Relaxed point defects in Ti3Cr2Ge3 (P63/mcm)

Each is one defect in a periodic cell, named by the atoms that it adds and removes. Nearby atoms may have rearranged, and its site needn't be the most stable one. Unless it was free, the lattice is the bulk crystal's, which may come from another functional.

One Ti vacancy (Cr24Ge36Ti35), relaxed in PBEsol:
95
Lattice="0 0 9.7849 10.946 6.3197 0 -10.946 6.3197 0" pbc="T T T"
Cr 0.035 4.191 0.052
Cr 0.035 8.449 0.052
Ti -0.93 1.509 1.223
Ge 1.49 2.203 1.223
Ge -2.204 3.809 1.223
Ge 5.109 3.787 1.223
Ti 2.698 4.616 1.223
Ti -4.541 4.838 1.223
Ge -6.663 6.32 1.223
Ti -1.776 6.32 1.223
Ge 0.822 6.32 1.223
Ti 5.289 6.32 1.223
Ge 7.963 6.32 1.223
Ti -4.541 7.801 1.223
Ti 2.698 8.024 1.223
Ge -2.204 8.831 1.223
Ge 5.109 8.853 1.223
Ge 1.49 10.436 1.223
Ti -0.93 11.13 1.223
Cr 0.035 4.191 2.395
Cr 0.035 8.449 2.395
Cr -3.658 2.117 2.458
Cr -7.276 4.205 2.462
Cr -7.276 8.434 2.462
Cr -3.658 10.523 2.458
Ge -8.088 6.32 3.597
Ti -5.5 6.32 3.648
Ti 0.842 1.504 3.682
Ge -1.462 2.534 3.666
Ge -5.08 3.831 3.672
Ge 2.184 3.772 3.675
Ti 4.541 4.727 3.666
Ti -2.739 4.829 3.67
Ge -0.659 6.32 3.661
Ti 2.008 6.32 3.663
Ge 6.519 6.32 3.665
Ti 9.13 6.32 3.663
Ti -2.739 7.81 3.67
Ti 4.541 7.912 3.666
Ge -5.08 8.808 3.672
Ge 2.184 8.867 3.675
Ge -1.462 10.106 3.666
Ti 0.842 11.135 3.682
Cr -3.66 2.114 4.887
Cr -7.296 4.236 4.892
Cr 0.018 4.203 4.915
Cr 7.286 4.206 4.887
Cr -7.296 8.403 4.892
Cr 0.018 8.436 4.915
Ti -0.902 1.521 6.116
Ge 1.448 2.486 6.116
Ge -2.189 3.803 6.116
Ge 5.109 3.778 6.116
Ti 2.761 4.723 6.116
Ti -4.51 4.813 6.116
Ti -9.12 6.32 6.116
Ge -6.543 6.32 6.116
Ti -1.792 6.32 6.116
Ge 0.799 6.32 6.116
Ti 5.343 6.32 6.116
Ge 7.995 6.32 6.116
Ti -4.51 7.826 6.116
Ti 2.761 7.916 6.116
Ge -2.189 8.836 6.116
Ge 5.109 8.861 6.116
Ge 1.448 10.153 6.116
Ti -0.902 11.119 6.116
Cr -3.66 2.114 7.344
Cr -7.296 4.236 7.339
Cr 0.018 4.203 7.316
Cr 7.286 4.206 7.344
Cr -7.296 8.403 7.339
Cr 0.018 8.436 7.316
Ti 0.842 1.504 8.549
Ti 0.842 11.135 8.549
Ge -1.462 2.534 8.565
Ge -5.08 3.831 8.559
Ge 2.184 3.772 8.556
Ti 4.541 4.727 8.565
Ti -2.739 4.829 8.561
Ge -8.088 6.32 8.634
Ti -5.5 6.32 8.583
Ge -0.659 6.32 8.57
Ti 2.008 6.32 8.568
Ge 6.519 6.32 8.566
Ti 9.13 6.32 8.568
Ti -2.739 7.81 8.561
Ti 4.541 7.912 8.565
Ge -5.08 8.808 8.559
Ge 2.184 8.867 8.556
Ge -1.462 10.106 8.565
Cr -3.658 2.117 9.773
Cr -7.276 4.205 9.769
Cr -7.276 8.434 9.769
Cr -3.658 10.523 9.773

One Cr vacancy (Cr23Ge36Ti36), relaxed in PBEsol:
95
Lattice="0 0 9.7849 10.946 6.3197 0 -10.946 6.3197 0" pbc="T T T"
Cr -3.619 2.124 0
Cr 3.619 2.124 0
Cr -7.297 4.213 0.002
Cr 0 8.392 0
Ge 1.41 2.579 1.205
Ge -2.121 3.809 1.205
Ge 5.108 3.788 1.223
Ti -4.515 4.756 1.223
Ge -6.539 6.318 1.216
Ge 0.71 6.252 1.205
Ti 5.407 6.309 1.224
Ge 8.023 6.322 1.223
Ti -9.159 6.352 1.223
Ti -4.518 7.848 1.224
Ti 2.728 7.851 1.223
Ge -2.186 8.85 1.223
Ge 5.092 8.824 1.216
Ge 1.447 10.137 1.216
Ti -0.889 11.122 1.224
Ti -0.891 1.504 1.258
Ti 2.792 4.796 1.258
Ti -1.901 6.339 1.258
Cr -3.65 2.115 2.445
Cr -7.297 4.213 2.442
Cr -7.304 8.421 2.445
Cr 0.008 8.424 2.445
Cr 0 4.213 2.476
Cr 7.297 4.213 2.458
Ti 0.892 1.534 3.661
Ge -1.454 2.517 3.68
Ge -5.106 3.794 3.666
Ge 2.196 3.802 3.68
Ti -2.767 4.78 3.661
Ti 4.548 4.754 3.673
Ge -8.03 6.32 3.666
Ti -5.412 6.311 3.663
Ge -0.742 6.321 3.68
Ti 1.874 6.326 3.661
Ge 6.539 6.321 3.669
Ti 9.141 6.323 3.673
Ti -2.743 7.881 3.673
Ti 4.523 7.851 3.663
Ge -5.095 8.822 3.669
Ge 2.19 8.844 3.666
Ge -1.444 10.135 3.669
Ti 0.889 11.116 3.663
Cr -7.297 4.213 4.895
Cr 0 4.213 4.892
Cr 7.297 4.213 4.89
Cr -7.289 8.421 4.892
Cr 0 8.436 4.892
Cr 7.289 8.421 4.892
Ti -0.892 1.534 6.124
Ge 1.454 2.517 6.105
Ge -2.196 3.802 6.105
Ge 5.106 3.794 6.119
Ti -4.548 4.754 6.112
Ti 2.767 4.78 6.124
Ti -9.141 6.323 6.112
Ge -6.539 6.321 6.116
Ti -1.874 6.326 6.124
Ge 0.742 6.321 6.105
Ti 5.412 6.311 6.122
Ge 8.03 6.32 6.119
Ti -4.523 7.851 6.122
Ti 2.743 7.881 6.112
Ge -2.19 8.844 6.119
Ge 5.095 8.822 6.116
Ge 1.444 10.135 6.116
Ti -0.889 11.116 6.122
Cr 3.65 2.115 7.339
Cr -7.297 4.213 7.327
Cr 0 4.213 7.309
Cr 7.297 4.213 7.343
Cr -0.008 8.424 7.339
Cr 7.304 8.421 7.339
Ti 0.891 1.504 8.527
Ti -2.792 4.796 8.527
Ti 1.901 6.339 8.527
Ge -1.41 2.579 8.58
Ge -5.108 3.788 8.561
Ge 2.121 3.809 8.58
Ti 4.515 4.756 8.561
Ge -8.023 6.322 8.561
Ti -5.407 6.309 8.561
Ge -0.71 6.252 8.58
Ge 6.539 6.318 8.569
Ti 9.159 6.352 8.561
Ti 4.518 7.848 8.561
Ti -2.728 7.851 8.561
Ge -5.092 8.824 8.569
Ge 2.186 8.85 8.561
Ge -1.447 10.137 8.569
Ti 0.889 11.122 8.561
Cr 7.297 4.213 9.783

One Ge vacancy (Cr24Ge35Ti36), relaxed in PBEsol:
95
Lattice="0 0 9.7849 10.946 6.3197 0 -10.946 6.3197 0" pbc="T T T"
Cr 3.674 2.136 0.025
Cr -0.005 4.194 0.033
Cr -0.005 8.445 0.033
Cr 3.674 10.504 0.025
Ti -0.907 1.509 1.223
Ge 1.455 2.412 1.223
Ge -2.262 3.81 1.223
Ge 5.106 3.818 1.223
Ti 2.726 4.717 1.223
Ti -4.682 4.852 1.223
Ti -8.469 6.32 1.223
Ti -1.87 6.32 1.223
Ge 0.752 6.32 1.223
Ti 5.355 6.32 1.223
Ge 7.996 6.32 1.223
Ti -4.682 7.787 1.223
Ti 2.726 7.923 1.223
Ge -2.262 8.829 1.223
Ge 5.106 8.821 1.223
Ge 1.455 10.227 1.223
Ti -0.907 11.13 1.223
Cr 3.674 2.136 2.421
Cr -0.005 4.194 2.414
Cr -0.005 8.445 2.414
Cr 3.674 10.504 2.421
Cr 7.288 4.215 2.464
Cr 7.288 8.424 2.464
Ti -5.407 6.32 3.641
Ti 0.885 1.475 3.666
Ge -1.444 2.512 3.666
Ge -5.104 3.816 3.674
Ge 2.177 3.775 3.671
Ti -2.755 4.787 3.676
Ti 4.523 4.755 3.668
Ge -7.968 6.32 3.698
Ge -0.718 6.32 3.662
Ti 1.92 6.32 3.669
Ge 6.518 6.32 3.668
Ti 9.124 6.32 3.667
Ti -2.755 7.852 3.676
Ti 4.523 7.884 3.668
Ge -5.104 8.824 3.674
Ge 2.177 8.864 3.671
Ge -1.444 10.127 3.666
Ti 0.885 11.165 3.666
Cr 3.661 2.114 4.914
Cr -7.285 4.206 4.914
Cr -0.002 4.205 4.904
Cr 7.292 4.215 4.881
Cr -0.002 8.435 4.904
Cr 7.292 8.425 4.881
Ti -0.892 1.517 6.116
Ge 1.447 2.501 6.116
Ge -2.193 3.793 6.116
Ge 5.104 3.808 6.116
Ti -4.528 4.77 6.116
Ti 2.748 4.762 6.116
Ti -9.109 6.32 6.116
Ge -6.52 6.32 6.116
Ti -1.875 6.32 6.116
Ge 0.744 6.32 6.116
Ti 5.383 6.32 6.116
Ge 8.014 6.32 6.116
Ti -4.528 7.869 6.116
Ti 2.748 7.877 6.116
Ge -2.193 8.846 6.116
Ge 5.104 8.831 6.116
Ge 1.447 10.138 6.116
Ti -0.892 11.123 6.116
Cr 3.661 2.114 7.317
Cr -7.285 4.206 7.317
Cr -0.002 4.205 7.327
Cr 7.292 4.215 7.35
Cr -0.002 8.435 7.327
Cr 7.292 8.425 7.35
Ge -7.968 6.32 8.533
Ti 0.885 1.475 8.565
Ge -1.444 2.512 8.565
Ge -5.104 3.816 8.557
Ge 2.177 3.775 8.56
Ti -2.755 4.787 8.555
Ti 4.523 4.755 8.563
Ti -5.407 6.32 8.59
Ge -0.718 6.32 8.569
Ti 1.92 6.32 8.562
Ge 6.518 6.32 8.563
Ti 9.124 6.32 8.564
Ti -2.755 7.852 8.555
Ti 4.523 7.884 8.563
Ge -5.104 8.824 8.557
Ge 2.177 8.864 8.56
Ge -1.444 10.127 8.565
Ti 0.885 11.165 8.565
Cr 7.288 4.215 9.767
Cr 7.288 8.424 9.767
